Relaxed surfaces of LaNi2Al3 (P6/mmm)

Miller indices refer to the conventional cell with roughly a = 5.3 Å, c = 4.0 Å. A slab's termination, or an adsorbate's site, needn't be the most stable one. Unless it was free, the lattice is the bulk crystal's, which may come from another functional.

A (10-10) slab (9 Al, 3 La and 6 Ni atoms), relaxed in r2SCAN with the first 6 atoms held:
18
Lattice="4.0323 0 0 0 5.3776 0 0 0 28.0591" pbc="T T F"
Al 2.016 0 12.477
La 0 2.689 12.477
Ni 0 0 14.03
Al 2.016 1.344 14.806
Al 2.016 4.033 14.806
Ni 0 2.689 15.582
La 0 0 7.89
Al 2.016 2.689 7.888
Ni 0 2.689 9.481
Al 2.016 1.326 10.132
Al 2.016 4.052 10.132
Ni 0 0 10.952
La 0 0 17.1
Al 2.016 2.689 17.175
Ni 0 2.689 19.01
Al 2.016 1.361 19.583
Al 2.016 4.016 19.583
Ni 0 0 19.679

A (11-21) slab (30 Al, 10 La and 20 Ni atoms), relaxed in r2SCAN:
60
Lattice="6.7215 0 0 -0.5356 13.4323 0 0 0 26.8254" pbc="T T F"
Al 0.283 12.715 8.159
La 4.602 2.138 8.811
La 4.205 8.781 8.803
Al 0.904 8.748 8.927
Al 4.285 12.186 8.925
Al 1.218 1.958 8.976
Al 4.462 5.421 8.975
Ni 6.237 10.754 9.109
Ni 2.753 0.071 9.16
Ni 6.557 4.092 9.209
Ni 2.288 6.709 9.179
Al 2.262 4.252 9.935
Al 1.965 11.06 9.877
Ni 4.252 10.802 11.004
Ni 2.574 1.987 11.085
Ni 4.563 4.116 11.114
La 0.016 6.432 11.114
Ni 2.222 8.754 11.059
Al 0.199 3.006 11.249
Al 3.411 6.426 11.211
Al -0.107 9.774 11.221
Al 3.194 13.116 11.268
La -0.247 13.168 11.296
Al 4.708 1.941 12.329
Al 4.417 8.669 12.253
Ni -0.037 8.548 13.35
Al 2.564 0.781 13.438
La 2.419 4.134 13.413
Al 5.78 4.134 13.413
Ni 4.607 6.39 13.356
Al 2.274 7.488 13.388
La 2.151 10.85 13.413
Al 5.512 10.85 13.413
Ni 0.231 1.878 13.469
Ni 4.339 13.153 13.476
Al 0.13 6.328 14.496
Al -0.114 13.032 14.572
La 4.549 8.533 15.53
Al 1.427 1.843 15.615
Al 4.639 5.263 15.576
Al 1.109 8.585 15.557
Al 4.409 11.926 15.604
La 4.822 1.837 15.712
Ni 0.275 4.153 15.711
Ni 2.264 6.282 15.741
Ni 0.05 10.899 15.821
Ni 2.08 12.947 15.767
Al 2.576 4.017 16.89
Al 2.338 10.641 16.948
Ni 2.55 1.559 17.647
Ni 5.003 4.176 17.617
Ni 2.085 8.198 17.665
Ni 4.787 10.947 17.716
Al 3.62 6.31 17.849
Al 0.376 2.848 17.85
Al 0.018 9.515 17.901
Al 3.398 12.953 17.899
La 0.236 6.131 18.014
La 0.098 12.92 18.023
Al 4.02 8.985 18.666

A (11-20) slab (15 Al, 5 La and 10 Ni atoms), relaxed in r2SCAN:
30
Lattice="4.0323 0 0 0 9.3143 0 0 0 29.0841" pbc="T T F"
Al 2.016 6.936 7.965
Al 2.016 4.554 9.068
Ni 0 6.002 9.096
La 0 9.278 9.131
Ni 0 3.274 9.592
Al 2.016 2.295 10.475
Al 2.016 7.004 10.529
Al 2.016 0.012 11.811
Ni 0 1.548 11.781
La 0 4.718 11.889
Ni 0 7.866 11.909
Al 2.016 2.339 13.192
Al 2.016 7.006 13.192
La 0 0.021 14.542
Ni 0 3.106 14.542
Al 2.016 4.674 14.542
Ni 0 6.264 14.542
Al 2.016 2.339 15.892
Al 2.016 7.006 15.892
La 0 4.718 17.195
Ni 0 7.866 17.175
Al 2.016 0.012 17.273
Ni 0 1.548 17.303
Al 2.016 2.295 18.609
Al 2.016 7.004 18.555
Ni 0 3.274 19.492
Al 2.016 4.554 20.016
Ni 0 6.002 19.988
La 0 9.278 19.953
Al 2.016 6.936 21.119

A (20-21) slab (36 Al, 12 La and 24 Ni atoms), relaxed in r2SCAN:
72
Lattice="9.6931 0 0 -2.9834 10.3332 0 0 0 27.739" pbc="T T F"
La 6.604 10.301 7.964
Al 6.53 0.454 8.84
Al 0.977 2.986 8.822
Al -0.593 8.314 8.833
Al 4.269 8.256 8.845
Al 5.89 3.122 8.867
Ni 3.427 3.785 8.912
Al 5.15 5.679 8.881
Ni 1.824 8.934 8.907
Ni 8.183 2.275 9.326
Ni 6.655 7.625 9.311
La 3.356 0.989 9.728
La 1.835 6.114 9.699
Ni 6.836 4.763 10.419
Ni 5.295 9.925 10.469
Al -0.532 4.03 10.795
Al -1.298 6.632 10.802
Al 0.277 1.459 10.871
Al -1.976 9.251 10.881
Al 4.432 4.091 10.971
Al 2.878 9.22 10.95
Ni 1.899 3.442 11.109
Ni 0.435 8.418 11.126
La 6.729 1.916 11.866
La 5.235 7.137 11.867
Ni 0.405 5.711 12.414
Ni 1.839 0.54 12.618
Al 3.511 2.406 12.819
Al 7.641 5.004 12.83
Al 1.255 10.163 12.828
Al 6.133 10.169 12.84
Al 2.781 5.01 12.855
Al 2.03 7.577 12.864
Ni 5.177 4.286 13.31
Ni 3.708 9.474 13.255
La 0.367 2.933 13.868
La -1.116 8.045 13.871
Ni 3.767 6.692 14.429
Ni 5.236 1.505 14.484
Al 2.812 0.81 14.898
Al 7.689 0.815 14.911
Al 6.915 3.401 14.875
Al 1.303 5.975 14.909
Al 6.163 5.968 14.884
Al 5.433 8.573 14.92
Ni 0.396 0.105 15.121
Ni -1.154 5.268 15.325
La 3.709 3.841 15.872
La 2.216 9.062 15.873
Ni 8.509 2.56 16.613
Ni 7.045 7.536 16.63
Al 6.066 1.759 16.789
Al 4.513 6.888 16.768
Al 1.227 1.727 16.858
Al 0.549 4.346 16.937
Al -0.217 6.949 16.944
Al -1.026 9.519 16.868
Ni 3.649 1.053 17.27
Ni 2.108 6.215 17.32
La 7.109 4.864 18.04
La 5.588 9.99 18.011
Ni 2.29 3.354 18.428
Ni 0.761 8.703 18.413
Ni 7.12 2.044 18.832
Ni 5.517 7.193 18.827
Al 5.398 0.191 18.899
Al -0.156 2.664 18.906
Al 4.676 2.723 18.894
Al 3.794 5.299 18.858
Al 3.054 7.856 18.872
Al -1.726 7.993 18.917
La 2.34 0.677 19.775
